Relaxed structures: Fm-3m Ir(111) on P63/mmc Pm(0001)

7 cells of Ir(111) on 4 of Pm(0001), with [3-1-2] along [11-20]; the film is strained by +2.1% and +2.1% in the plane and −0.9% along its normal. The learned potential PET-MAD placed the film on the substrate, for up to three pairs of terminations. DFT then relaxed up to 6 Å on each side of the interface, with the rest of the substrate held and the rest of the film rigid, and the same atoms of each slab alone.

The strained slab of Fm-3m Ir(111) alone (Ir42), relaxed in r2SCAN+rVV10:
42
Lattice="7.321 0 0 -3.6605 6.3401 0 0 0 24" pbc="T T F"
Ir 1.23 0.82 6.591
Ir 3.844 1.726 6.591
Ir -0.862 2.632 6.591
Ir 1.753 3.538 6.591
Ir 4.367 4.444 6.591
Ir -0.339 5.349 6.591
Ir 2.276 6.255 6.591
Ir 4.364 0.218 8.726
Ir -0.343 1.124 8.726
Ir 2.272 2.03 8.726
Ir 4.886 2.935 8.726
Ir 0.18 3.841 8.726
Ir 2.795 4.747 8.726
Ir -1.912 5.653 8.726
Ir 2.797 0.524 10.906
Ir 5.412 1.43 10.906
Ir 0.706 2.335 10.906
Ir 3.32 3.241 10.906
Ir -1.386 4.147 10.906
Ir 1.229 5.053 10.906
Ir 3.843 5.958 10.906
Ir 1.225 0.821 13.111
Ir 3.84 1.726 13.111
Ir -0.866 2.632 13.111
Ir 1.748 3.538 13.111
Ir 4.363 4.444 13.111
Ir -0.344 5.349 13.111
Ir 2.271 6.255 13.111
Ir 4.364 0.218 15.294
Ir -0.342 1.124 15.294
Ir 2.273 2.029 15.294
Ir 4.887 2.935 15.294
Ir 0.181 3.841 15.294
Ir 2.796 4.747 15.294
Ir -1.911 5.652 15.294
Ir 2.796 0.518 17.425
Ir 5.41 1.424 17.425
Ir 0.704 2.33 17.425
Ir 3.319 3.236 17.425
Ir -1.388 4.141 17.425
Ir 1.227 5.047 17.425
Ir 3.842 5.953 17.425
